Relaxed structures: Pbam PbZrO3(001) on I-42d CuGaSe2(101)

1 cell of PbZrO3(001) on 2 of CuGaSe2(101), with [100] along [010]; the film is strained by +4.9% and −4.9% in the plane and −0.2% along its normal. The learned potential PET-MAD placed the film on the substrate, for up to three pairs of terminations. DFT then relaxed up to 6 Å on each side of the interface, with the rest of the substrate held and the rest of the film rigid, and the same atoms of each slab alone.

The interface (20 Cu, 20 Ga, 72 O, 24 Pb, 40 Se and 24 Zr atoms), relaxed in r2SCAN+rVV10:
200
Lattice="5.5943 0 0 0 12.3769 0 0 0 61.44" pbc="T T F"
Se 3.815 1.667 6.543
Se 1.018 7.855 6.543
Cu 5.514 0.382 7.234
Cu 2.717 6.571 7.234
Cu 5.272 2.949 7.829
Cu 2.475 9.137 7.829
Se 4.3 5.226 8.126
Se 1.503 11.415 8.126
Ga 2.882 1.01 8.635
Ga 0.085 7.199 8.635
Se 1.42 2.841 9.38
Se 4.217 9.029 9.38
Ga 2.802 4.752 9.976
Ga 0.004 10.941 9.976
Se 4.192 0.419 10.615
Se 1.395 6.607 10.615
Cu 5.589 2.265 11.218
Cu 2.792 8.454 11.218
Se 4.217 4.126 11.842
Se 1.42 10.314 11.842
Cu 0 5.989 12.466
Cu 2.797 12.177 12.466
Se 1.399 1.654 13.07
Se 4.196 7.842 13.07
Ga 2.797 3.527 13.713
Ga 0 9.715 13.713
Se 1.377 5.39 14.337
Se 4.174 11.579 14.337
Ga 0 1.065 14.961
Ga 2.797 7.253 14.961
Se 4.196 2.938 15.604
Se 1.399 9.126 15.604
Cu 0 4.791 16.208
Cu 2.797 10.98 16.208
Se 1.42 0.466 16.832
Se 4.217 6.654 16.832
Cu 2.797 2.329 17.456
Cu 0 8.518 17.456
Se 1.399 4.183 18.061
Se 4.196 10.371 18.061
Ga 2.797 6.055 18.703
Ga 0 12.244 18.703
Se 4.174 1.73 19.327
Se 1.377 7.919 19.327
Ga 0 3.593 19.951
Ga 2.797 9.782 19.951
Se 4.196 5.466 20.594
Se 1.399 11.655 20.594
Cu 2.797 1.131 21.199
Cu 0 7.32 21.199
Se 1.42 2.994 21.822
Se 4.217 9.183 21.822
Cu 2.797 4.858 22.446
Cu 0 11.046 22.446
Se 4.196 0.523 23.051
Se 1.399 6.711 23.051
Ga 0 2.396 23.694
Ga 2.797 8.584 23.694
Se 4.174 4.259 24.318
Se 1.377 10.447 24.318
Ga 0 6.122 24.941
Ga 2.797 12.31 24.941
Se 1.37 1.772 25.626
Se 4.226 8 25.575
Cu 2.792 3.615 26.184
Cu 0.038 9.851 26.229
Se 1.428 5.514 26.77
Se 4.213 11.721 26.786
Cu 2.914 7.295 27.429
Cu 0.046 1.149 27.566
Se 1.486 9.113 28.008
Se 4.183 3.003 28.057
Ga 5.494 4.964 28.546
Ga 2.746 11.084 28.617
Se 4.096 6.717 29.421
Se 1.467 0.596 29.535
Ga 0.055 8.487 29.888
Ga 2.771 2.607 29.984
Se 4.631 10.676 30.007
Se 1.286 4.472 30.399
O 3.437 2.333 31.722
O 0.643 8.298 31.671
Zr 1.994 0.631 32.525
Zr 4.929 3.701 32.517
Zr 2.073 6.856 32.493
O 3.434 8.383 32.518
O 0.61 2.106 32.561
Zr 4.752 9.911 32.569
O 3.345 5.25 32.807
O 0.805 11.405 32.849
O 3.578 11.549 32.919
O 0.503 5.373 33.035
Pb 2.15 3.901 34.441
O 1.791 7.265 34.441
Pb 4.775 0.553 34.482
O 2.358 1.07 34.46
O 4.595 3.334 34.459
Pb 4.903 6.704 34.474
O 5.177 9.516 34.51
Pb 1.952 10.046 34.499
O 3.303 5.187 36.2
O 0.509 5.41 36.231
O 0.824 11.378 36.224
O 3.62 11.606 36.237
Zr 2.027 0.658 36.527
Zr 4.901 3.754 36.527
Zr 2.092 6.851 36.517
Zr 4.809 9.945 36.54
O 0.661 2.205 36.741
O 3.448 8.403 36.766
O 3.46 2.209 36.947
O 0.669 8.395 36.946
O 2.192 0.271 38.563
Pb 4.653 0.771 38.565
Pb 2.279 3.652 38.563
O 4.732 4.139 38.564
O 1.937 6.461 38.563
Pb 5.074 6.951 38.563
Pb 1.853 9.832 38.564
O 4.994 10.33 38.564
O 3.459 2.21 40.181
O 0.666 8.392 40.18
O 0.659 2.199 40.399
O 3.465 8.396 40.403
Zr 2.011 0.65 40.604
Zr 4.918 3.762 40.605
Zr 2.121 6.839 40.605
Zr 4.809 9.951 40.605
O 3.284 5.156 40.902
O 0.486 5.445 40.904
O 0.846 11.345 40.907
O 3.645 11.634 40.906
Pb 4.682 0.586 42.652
O 2.332 1.044 42.652
O 4.595 3.373 42.652
Pb 2.245 3.826 42.652
Pb 5.044 6.775 42.653
O 1.798 7.227 42.653
O 5.129 9.557 42.653
Pb 1.886 10.015 42.653
O 3.28 5.152 44.402
O 0.483 5.448 44.404
O 0.847 11.344 44.4
O 3.644 11.633 44.397
Zr 2.012 0.65 44.7
Zr 4.917 3.761 44.7
Zr 2.121 6.84 44.699
Zr 4.809 9.951 44.7
O 0.661 2.201 44.901
O 3.467 8.393 44.905
O 3.46 2.209 45.125
O 0.669 8.395 45.124
O 2.192 0.271 46.741
Pb 4.653 0.771 46.743
Pb 2.279 3.652 46.741
O 4.732 4.139 46.741
O 1.937 6.461 46.741
Pb 5.074 6.951 46.741
Pb 1.853 9.832 46.742
O 4.994 10.33 46.741
O 3.459 2.21 48.359
O 0.666 8.392 48.358
O 0.659 2.199 48.577
O 3.465 8.396 48.581
Zr 2.011 0.65 48.782
Zr 4.918 3.762 48.783
Zr 2.121 6.839 48.783
Zr 4.809 9.951 48.783
O 3.284 5.156 49.08
O 0.486 5.445 49.081
O 0.846 11.345 49.085
O 3.645 11.634 49.084
Pb 4.686 0.595 50.82
O 2.358 0.989 50.837
O 4.568 3.42 50.835
Pb 2.236 3.828 50.822
Pb 5.037 6.779 50.823
O 1.774 7.177 50.836
O 5.157 9.608 50.837
Pb 1.891 10.008 50.82
O 3.053 5.01 52.683
O 0.257 5.583 52.678
O 1.087 11.187 52.69
O 3.881 11.782 52.687
Zr 2.052 0.724 52.914
Zr 4.875 3.686 52.913
Zr 2.076 6.914 52.914
Zr 4.848 9.876 52.915
O 0.656 2.195 53.054
O 3.452 8.406 53.057
O 3.457 2.208 53.286
O 0.653 8.381 53.284
O 2.278 0.103 54.88
Pb 4.545 0.369 54.888
Pb 2.385 4.043 54.886
O 4.649 4.31 54.878
O 1.849 6.291 54.879
Pb 5.183 6.559 54.891
Pb 1.748 10.233 54.887
O 5.073 10.496 54.88

The strained slab of Pbam PbZrO3(001) alone (72 O, 24 Pb and 24 Zr atoms), relaxed in r2SCAN+rVV10:
120
Lattice="5.5943 0 0 0 12.3769 0 0 0 35.84" pbc="T T F"
O 3.461 2.196 6.521
O 0.663 8.384 6.521
O 0.664 2.197 6.671
O 3.461 8.385 6.671
Zr 2.08 0.793 6.975
Zr 4.841 3.602 6.974
Zr 2.045 6.981 6.973
Zr 4.878 9.79 6.975
O 0.601 5.311 7.172
O 3.398 5.27 7.171
O 0.725 11.459 7.173
O 3.522 11.499 7.174
Pb 4.819 0.393 8.775
Pb 2.103 4.003 8.774
Pb 4.901 6.582 8.773
Pb 2.023 10.192 8.775
O 2.191 1.037 8.902
O 4.729 3.358 8.902
O 1.933 7.223 8.902
O 4.988 9.544 8.903
O 3.369 5.222 10.587
O 0.572 5.36 10.588
O 0.753 11.413 10.584
O 3.55 11.546 10.585
Zr 2.012 0.659 10.965
Zr 4.909 3.737 10.963
Zr 2.112 6.848 10.963
Zr 4.81 9.926 10.964
O 0.659 2.194 11.242
O 3.463 8.385 11.242
O 3.457 2.201 11.374
O 0.666 8.386 11.373
O 2.189 0.262 12.99
Pb 4.65 0.762 12.992
Pb 2.276 3.643 12.99
O 4.729 4.13 12.991
O 1.934 6.452 12.99
Pb 5.071 6.942 12.99
Pb 1.85 9.824 12.991
O 4.991 10.321 12.99
O 3.456 2.201 14.608
O 0.663 8.383 14.607
O 0.656 2.19 14.826
O 3.462 8.387 14.83
Zr 2.008 0.641 15.031
Zr 4.915 3.753 15.032
Zr 2.118 6.831 15.031
Zr 4.806 9.942 15.032
O 3.281 5.147 15.329
O 0.483 5.436 15.331
O 0.843 11.336 15.334
O 3.642 11.625 15.333
Pb 4.679 0.577 17.079
O 2.329 1.036 17.079
O 4.593 3.364 17.079
Pb 2.242 3.817 17.079
Pb 5.041 6.766 17.08
O 1.795 7.218 17.08
O 5.126 9.548 17.079
Pb 1.883 10.007 17.08
O 3.277 5.143 18.829
O 0.48 5.44 18.831
O 0.844 11.335 18.826
O 3.641 11.624 18.823
Zr 2.009 0.641 19.127
Zr 4.914 3.752 19.127
Zr 2.118 6.831 19.126
Zr 4.805 9.942 19.127
O 0.658 2.192 19.328
O 3.464 8.384 19.331
O 3.457 2.201 19.552
O 0.666 8.386 19.551
O 2.189 0.262 21.168
Pb 4.65 0.762 21.17
Pb 2.276 3.643 21.168
O 4.729 4.13 21.168
O 1.934 6.452 21.168
Pb 5.071 6.942 21.167
Pb 1.85 9.824 21.168
O 4.991 10.321 21.168
O 3.456 2.201 22.785
O 0.663 8.383 22.785
O 0.656 2.19 23.004
O 3.462 8.387 23.008
Zr 2.008 0.641 23.209
Zr 4.915 3.753 23.21
Zr 2.118 6.831 23.209
Zr 4.806 9.942 23.209
O 3.281 5.147 23.507
O 0.483 5.436 23.508
O 0.843 11.336 23.512
O 3.642 11.625 23.511
Pb 4.683 0.586 25.247
Pb 2.233 3.819 25.249
Pb 5.034 6.771 25.25
Pb 1.889 9.999 25.247
O 2.355 0.981 25.263
O 4.565 3.411 25.262
O 1.771 7.168 25.263
O 5.154 9.6 25.264
O 3.05 5.001 27.11
O 0.254 5.574 27.104
O 1.084 11.179 27.116
O 3.878 11.774 27.114
Zr 2.049 0.715 27.341
Zr 4.872 3.678 27.34
Zr 2.073 6.905 27.34
Zr 4.845 9.867 27.342
O 0.653 2.186 27.48
O 3.449 8.397 27.484
O 3.454 2.2 27.713
O 0.65 8.372 27.711
O 2.275 0.094 29.307
Pb 4.542 0.361 29.314
Pb 2.382 4.034 29.312
O 4.646 4.301 29.305
O 1.846 6.282 29.306
Pb 5.18 6.55 29.318
Pb 1.744 10.224 29.314
O 5.07 10.488 29.307

The interface (20 Cu, 20 Ga, 72 O, 24 Pb, 40 Se and 24 Zr atoms), relaxed in r2SCAN+rVV10:
200
Lattice="5.5943 0 0 0 12.3769 0 0 0 61.44" pbc="T T F"
Se 3.815 1.667 6.518
Se 1.018 7.855 6.518
Cu 5.514 0.382 7.208
Cu 2.717 6.571 7.208
Cu 5.272 2.949 7.803
Cu 2.475 9.137 7.803
Se 4.3 5.226 8.1
Se 1.503 11.415 8.1
Ga 2.882 1.01 8.609
Ga 0.085 7.199 8.609
Se 1.42 2.841 9.354
Se 4.217 9.029 9.354
Ga 2.802 4.752 9.951
Ga 0.004 10.941 9.951
Se 4.192 0.419 10.589
Se 1.395 6.607 10.589
Cu 5.589 2.265 11.193
Cu 2.792 8.454 11.193
Se 4.217 4.126 11.816
Se 1.42 10.314 11.816
Cu 0 5.989 12.44
Cu 2.797 12.177 12.44
Se 1.399 1.654 13.044
Se 4.196 7.842 13.044
Ga 2.797 3.527 13.687
Ga 0 9.715 13.687
Se 1.377 5.39 14.311
Se 4.174 11.579 14.311
Ga 0 1.065 14.935
Ga 2.797 7.253 14.935
Se 4.196 2.938 15.578
Se 1.399 9.126 15.578
Cu 0 4.791 16.183
Cu 2.797 10.98 16.183
Se 1.42 0.466 16.806
Se 4.217 6.654 16.806
Cu 2.797 2.329 17.43
Cu 0 8.518 17.43
Se 1.399 4.183 18.035
Se 4.196 10.371 18.035
Ga 2.797 6.055 18.678
Ga 0 12.244 18.678
Se 4.174 1.73 19.301
Se 1.377 7.919 19.301
Ga 0 3.593 19.925
Ga 2.797 9.782 19.925
Se 4.196 5.466 20.568
Se 1.399 11.655 20.568
Cu 2.797 1.131 21.173
Cu 0 7.32 21.173
Se 1.42 2.994 21.797
Se 4.217 9.183 21.797
Cu 2.797 4.858 22.42
Cu 0 11.046 22.42
Se 4.196 0.523 23.025
Se 1.399 6.711 23.025
Ga 0 2.396 23.668
Ga 2.797 8.584 23.668
Se 4.174 4.259 24.292
Se 1.377 10.447 24.292
Ga 0 6.122 24.915
Ga 2.797 12.31 24.915
Se 4.227 8 25.549
Se 1.371 1.772 25.599
Cu 2.794 3.615 26.159
Cu 0.039 9.85 26.204
Se 1.429 5.514 26.745
Se 4.215 11.721 26.76
Cu 2.915 7.296 27.404
Cu 0.047 1.15 27.538
Se 4.185 3.005 28.033
Se 1.488 9.115 27.984
Ga 5.496 4.968 28.52
Ga 2.748 11.087 28.589
Se 4.098 6.72 29.395
Se 1.465 0.597 29.505
Ga 0.052 8.494 29.86
Ga 2.767 2.607 29.954
Se 4.63 10.682 29.986
Se 1.282 4.47 30.378
O 0.64 8.308 31.645
O 3.417 2.334 31.701
Zr 2.012 0.644 32.5
O 0.576 2.083 32.531
Zr 4.927 3.697 32.5
Zr 2.044 6.862 32.471
O 3.439 8.365 32.482
Zr 4.731 9.907 32.547
O 3.347 5.265 32.798
O 0.778 11.431 32.845
O 3.552 11.539 32.888
O 0.503 5.365 33.019
Pb 4.868 0.555 34.429
O 2.299 1.067 34.436
O 4.604 3.334 34.439
Pb 2.143 3.946 34.442
Pb 4.806 6.705 34.422
O 1.829 7.259 34.417
O 5.15 9.52 34.487
Pb 1.931 10.101 34.495
O 3.358 5.277 36.075
O 0.746 11.473 36.097
O 0.562 5.369 36.278
O 3.545 11.566 36.292
Zr 2.09 0.691 36.501
Zr 4.852 3.764 36.504
Zr 2.01 6.883 36.494
Zr 4.832 9.953 36.515
O 0.492 2.106 36.751
O 3.598 8.304 36.777
O 3.295 2.347 36.889
O 0.812 8.531 36.893
O 1.786 0.31 38.538
Pb 5.03 0.768 38.539
Pb 2.233 3.716 38.538
O 4.583 4.174 38.538
O 2.32 6.502 38.538
Pb 4.67 6.956 38.538
Pb 1.871 9.905 38.538
O 5.117 10.357 38.539
O 0.474 2.097 40.285
O 3.271 2.386 40.282
O 3.635 8.282 40.288
O 0.839 8.578 40.29
Zr 2.107 0.704 40.586
Zr 4.904 3.78 40.586
Zr 1.998 6.891 40.585
Zr 4.794 9.97 40.585
O 0.66 5.331 40.787
O 3.448 11.523 40.79
O 3.456 5.339 41.011
O 0.652 11.524 41.01
Pb 5.062 0.585 42.627
O 1.922 1.083 42.627
O 4.723 3.4 42.627
Pb 2.262 3.901 42.629
Pb 4.637 6.782 42.627
O 2.184 7.269 42.627
O 4.979 9.591 42.627
Pb 1.841 10.081 42.626
O 3.456 5.34 44.244
O 0.655 11.522 44.244
O 0.662 5.329 44.463
O 3.451 11.525 44.466
Zr 2.106 0.704 44.668
Zr 4.904 3.78 44.668
Zr 1.998 6.892 44.669
Zr 4.795 9.969 44.668
O 0.475 2.098 44.97
O 3.27 2.386 44.97
O 3.631 8.286 44.966
O 0.835 8.574 44.967
O 1.786 0.31 46.716
Pb 5.03 0.768 46.717
Pb 2.233 3.716 46.715
O 4.583 4.174 46.716
O 2.32 6.502 46.715
Pb 4.67 6.956 46.715
Pb 1.871 9.905 46.716
O 5.117 10.357 46.717
O 0.474 2.097 48.463
O 3.271 2.386 48.46
O 3.635 8.282 48.465
O 0.839 8.578 48.467
Zr 2.107 0.704 48.763
Zr 4.904 3.78 48.764
Zr 1.998 6.891 48.763
Zr 4.794 9.97 48.763
O 0.66 5.331 48.965
O 3.448 11.523 48.968
O 3.456 5.339 49.188
O 0.652 11.524 49.187
Pb 5.075 0.574 50.808
O 1.927 1.078 50.809
O 4.733 3.399 50.808
Pb 2.275 3.922 50.809
Pb 4.63 6.768 50.799
O 2.176 7.263 50.809
O 4.966 9.592 50.809
Pb 1.836 10.108 50.8
O 3.468 5.341 52.308
O 0.656 11.52 52.308
Zr 2.066 0.758 52.871
Zr 4.867 3.724 52.869
O 0.68 5.31 52.853
Zr 2.045 6.945 52.871
Zr 4.839 9.915 52.869
O 3.447 11.52 52.853
O 0.291 1.935 53.147
O 3.09 2.54 53.146
O 3.808 8.135 53.148
O 1.009 8.719 53.15
O 1.664 0.154 54.826
O 4.457 4.333 54.821
O 2.448 6.341 54.825
O 5.248 10.524 54.823
Pb 5.048 0.442 54.918
Pb 2.243 4.041 54.905
Pb 4.654 6.63 54.911
Pb 1.863 10.23 54.902

The strained slab of Pbam PbZrO3(001) alone (72 O, 24 Pb and 24 Zr atoms), relaxed in r2SCAN+rVV10:
120
Lattice="5.5943 0 0 0 12.3769 0 0 0 35.84" pbc="T T F"
O 0.597 2.136 6.544
O 3.395 2.331 6.538
O 3.51 8.322 6.542
O 0.713 8.523 6.54
Zr 2.112 0.828 6.903
Zr 4.908 3.642 6.904
Zr 1.993 7.016 6.902
Zr 4.79 9.83 6.903
O 0.653 5.33 6.993
O 3.451 11.516 6.994
O 3.451 5.328 7.172
O 0.654 11.518 7.171
Pb 4.964 0.441 8.705
Pb 2.166 4.032 8.709
Pb 4.734 6.629 8.707
Pb 1.938 10.22 8.706
O 2.039 1.058 8.836
O 4.833 3.409 8.837
O 2.067 7.247 8.835
O 4.864 9.599 8.836
O 3.45 5.329 10.412
O 0.653 11.518 10.412
O 0.654 5.33 10.653
O 3.449 11.516 10.655
Zr 2.086 0.703 10.901
Zr 4.884 3.768 10.901
Zr 2.018 6.893 10.9
Zr 4.815 9.957 10.9
O 0.493 2.11 11.223
O 3.29 2.36 11.223
O 3.614 8.296 11.219
O 0.816 8.551 11.221
O 1.785 0.304 12.925
Pb 5.029 0.762 12.926
Pb 2.232 3.71 12.924
O 4.582 4.168 12.924
O 2.319 6.497 12.924
Pb 4.67 6.95 12.924
Pb 1.87 9.899 12.925
O 5.116 10.351 12.925
O 0.473 2.091 14.672
O 3.27 2.38 14.669
O 3.634 8.276 14.674
O 0.838 8.572 14.676
Zr 2.106 0.698 14.972
Zr 4.903 3.774 14.972
Zr 1.997 6.885 14.972
Zr 4.793 9.964 14.971
O 0.659 5.325 15.173
O 3.447 11.517 15.177
O 3.455 5.333 15.397
O 0.651 11.518 15.396
Pb 5.061 0.58 17.014
O 1.921 1.077 17.014
O 4.722 3.394 17.013
Pb 2.261 3.895 17.015
Pb 4.636 6.776 17.013
O 2.183 7.263 17.014
O 4.978 9.585 17.013
Pb 1.84 10.075 17.013
O 3.455 5.334 18.631
O 0.654 11.516 18.63
O 0.661 5.323 18.849
O 3.45 11.52 18.853
Zr 2.106 0.698 19.055
Zr 4.904 3.774 19.054
Zr 1.997 6.886 19.055
Zr 4.794 9.963 19.055
O 0.474 2.092 19.357
O 3.269 2.381 19.356
O 3.63 8.28 19.352
O 0.834 8.569 19.354
O 1.785 0.304 21.103
Pb 5.029 0.762 21.103
Pb 2.232 3.71 21.102
O 4.582 4.168 21.102
O 2.319 6.497 21.102
Pb 4.67 6.95 21.102
Pb 1.87 9.899 21.103
O 5.116 10.351 21.103
O 0.473 2.091 22.849
O 3.27 2.38 22.847
O 3.634 8.276 22.852
O 0.838 8.572 22.854
Zr 2.106 0.698 23.15
Zr 1.997 6.885 23.15
Zr 4.793 9.964 23.149
Zr 4.903 3.774 23.15
O 0.659 5.325 23.351
O 3.447 11.517 23.355
O 3.455 5.333 23.575
O 0.651 11.518 23.574
Pb 5.074 0.568 25.195
O 1.926 1.072 25.196
O 4.732 3.393 25.195
Pb 2.274 3.916 25.196
Pb 4.629 6.763 25.185
O 2.175 7.257 25.196
O 4.965 9.586 25.195
Pb 1.835 10.102 25.186
O 3.467 5.335 26.694
O 0.655 11.514 26.694
O 0.679 5.304 27.239
O 3.446 11.514 27.24
Zr 2.065 0.752 27.258
Zr 4.866 3.719 27.255
Zr 2.044 6.94 27.257
Zr 4.838 9.909 27.255
O 0.29 1.93 27.534
O 3.089 2.534 27.532
O 3.807 8.129 27.535
O 1.008 8.713 27.537
O 1.663 0.149 29.213
O 4.456 4.328 29.208
O 2.447 6.335 29.212
O 5.247 10.518 29.21
Pb 5.048 0.437 29.305
Pb 2.242 4.035 29.291
Pb 4.653 6.624 29.298
Pb 1.862 10.224 29.288

The interface (20 Cu, 20 Ga, 72 O, 24 Pb, 40 Se and 24 Zr atoms), relaxed in r2SCAN+rVV10:
200
Lattice="5.5943 0 0 0 12.3769 0 0 0 64" pbc="T T F"
Se 4.212 5.305 7.657
Se 1.415 11.493 7.657
Se 1.314 2.914 8.668
Se 4.111 9.103 8.668
Ga 2.404 0.838 8.845
Ga 5.201 7.027 8.845
Ga 2.785 4.657 9.442
Ga 5.582 10.845 9.442
Se 4.281 0.423 10.221
Se 1.484 6.612 10.221
Cu 0.112 2.336 10.662
Cu 2.91 8.524 10.662
Se 4.198 4.105 11.358
Se 1.401 10.294 11.358
Cu 5.562 5.978 11.974
Cu 2.765 12.167 11.974
Se 1.393 1.666 12.593
Se 4.191 7.855 12.593
Ga 2.797 3.527 13.234
Ga 0 9.715 13.234
Se 1.377 5.39 13.857
Se 4.174 11.579 13.857
Ga 0 1.065 14.481
Ga 2.797 7.253 14.481
Se 4.196 2.938 15.124
Se 1.399 9.126 15.124
Cu 0 4.791 15.729
Cu 2.797 10.98 15.729
Se 1.42 0.466 16.352
Se 4.217 6.654 16.352
Cu 2.797 2.329 16.976
Cu 0 8.518 16.976
Se 1.399 4.183 17.581
Se 4.196 10.371 17.581
Ga 2.797 6.055 18.224
Ga 0 12.244 18.224
Se 4.174 1.73 18.848
Se 1.377 7.919 18.848
Ga 0 3.593 19.471
Ga 2.797 9.782 19.471
Se 4.196 5.466 20.114
Se 1.399 11.655 20.114
Cu 2.797 1.131 20.719
Cu 0 7.32 20.719
Se 1.42 2.994 21.343
Se 4.217 9.183 21.343
Cu 2.797 4.858 21.966
Cu 0 11.046 21.966
Se 4.196 0.523 22.571
Se 1.399 6.711 22.571
Ga 0 2.396 23.214
Ga 2.797 8.584 23.214
Se 4.174 4.259 23.838
Se 1.377 10.447 23.838
Ga 0 6.122 24.462
Ga 2.797 12.31 24.462
Se 1.399 1.806 25.105
Se 4.196 7.995 25.105
Cu 2.797 3.66 25.709
Cu 0 9.848 25.709
Se 1.42 5.523 26.333
Se 4.217 11.711 26.333
Cu 5.571 1.214 26.946
Cu 2.831 7.359 26.985
Se 1.411 9.222 27.521
Se 4.176 3.061 27.561
Ga 0.017 4.887 28.203
Ga 2.806 11.068 28.185
Se 1.432 0.598 28.749
Se 4.256 6.796 28.836
Ga 2.843 2.416 29.493
Ga 0.095 8.676 29.474
Se 1.36 4.292 30.143
Se 4.235 10.541 30.075
Cu 5.308 0.25 30.234
Cu 2.519 6.323 30.294
Se 4.061 1.798 31.421
Se 1.369 8.068 31.364
Cu 5.171 3.841 31.675
Cu 2.748 9.971 31.765
O 5.226 4.638 33.43
O 2.487 10.758 33.503
O 2.433 4.657 33.679
O 5.268 10.908 33.678
Zr 0.928 9.36 33.913
Zr 3.802 12.331 33.904
Zr 1.106 3.195 34.004
Zr 3.843 6.087 33.997
O 2.345 1.521 34.246
O 5.19 1.559 34.317
O 2.464 7.712 34.3
O 5.219 7.737 34.268
Pb 0.954 0.18 35.795
Pb 1.077 6.446 35.841
Pb 3.689 9.095 35.811
Pb 3.93 2.848 35.88
O 0.887 3.537 35.914
O 3.904 5.739 35.908
O 1.147 9.645 35.886
O 3.751 12.02 35.864
O 5.197 1.551 37.504
O 2.463 7.734 37.501
O 2.397 1.531 37.696
O 5.264 7.699 37.696
Zr 1 9.297 37.939
Zr 3.789 12.35 37.936
Zr 1.051 3.106 37.965
Zr 3.856 6.167 37.96
O 5.379 10.947 38.243
O 5.061 4.509 38.32
O 2.268 4.753 38.268
O 2.584 10.698 38.289
O 4.085 0.367 39.982
O 0.755 2.697 39.981
Pb 3.998 3.156 39.982
Pb 1.201 6.103 39.98
O 3.551 6.562 39.981
O 1.288 8.89 39.98
Pb 3.639 9.343 39.981
Pb 0.84 12.292 39.981
O 5.036 4.484 41.728
O 2.239 4.773 41.725
O 2.603 10.669 41.73
O 5.401 10.966 41.733
Zr 1.075 3.091 42.028
Zr 3.872 6.167 42.029
Zr 0.967 9.278 42.028
Zr 3.763 12.357 42.028
O 2.417 1.534 42.233
O 5.223 7.718 42.23
O 5.215 1.535 42.453
O 2.424 7.726 42.453
Pb 0.81 0.091 44.069
Pb 4.03 2.973 44.07
O 0.89 3.47 44.07
O 3.692 5.788 44.07
Pb 1.231 6.288 44.072
Pb 3.605 9.169 44.07
O 1.152 9.656 44.07
O 3.947 11.978 44.07
O 5.218 1.532 45.687
O 2.425 7.727 45.687
O 2.419 1.536 45.909
O 5.225 7.716 45.906
Zr 1.075 3.091 46.111
Zr 3.873 6.167 46.111
Zr 0.966 9.279 46.112
Zr 3.763 12.357 46.111
O 5.037 4.485 46.413
O 2.239 4.774 46.413
O 2.599 10.673 46.408
O 5.397 10.962 46.41
O 4.085 0.367 48.16
O 0.755 2.697 48.159
Pb 3.998 3.156 48.16
Pb 1.201 6.103 48.158
O 3.551 6.562 48.158
O 1.288 8.89 48.158
Pb 3.639 9.343 48.158
Pb 0.84 12.292 48.159
O 5.036 4.484 49.906
O 2.239 4.773 49.903
O 2.603 10.669 49.908
O 5.401 10.966 49.91
Zr 1.075 3.091 50.206
Zr 3.872 6.167 50.206
Zr 0.967 9.278 50.206
Zr 3.763 12.357 50.206
O 2.417 1.534 50.411
O 5.223 7.718 50.407
O 5.215 1.535 50.63
O 2.424 7.726 50.631
Pb 0.804 0.119 52.243
Pb 3.598 9.156 52.242
Pb 4.043 2.962 52.251
O 0.895 3.466 52.252
O 3.701 5.786 52.251
Pb 1.243 6.309 52.252
O 1.144 9.65 52.252
O 3.934 11.979 52.251
O 5.219 1.53 53.751
O 2.436 7.728 53.75
O 2.415 1.53 54.296
Zr 1.034 3.145 54.314
Zr 3.835 6.112 54.312
O 5.243 7.697 54.296
Zr 1.013 9.333 54.314
Zr 3.808 12.302 54.312
O 4.853 4.323 54.59
O 2.058 4.928 54.589
O 2.776 10.522 54.591
O 5.572 11.106 54.593
Pb 0.832 0.241 56.345
O 4.216 0.534 56.266
O 0.632 2.542 56.269
Pb 1.212 6.428 56.348
O 3.425 6.721 56.264
O 1.416 8.728 56.269
Pb 4.017 2.83 56.361
Pb 3.623 9.017 56.354
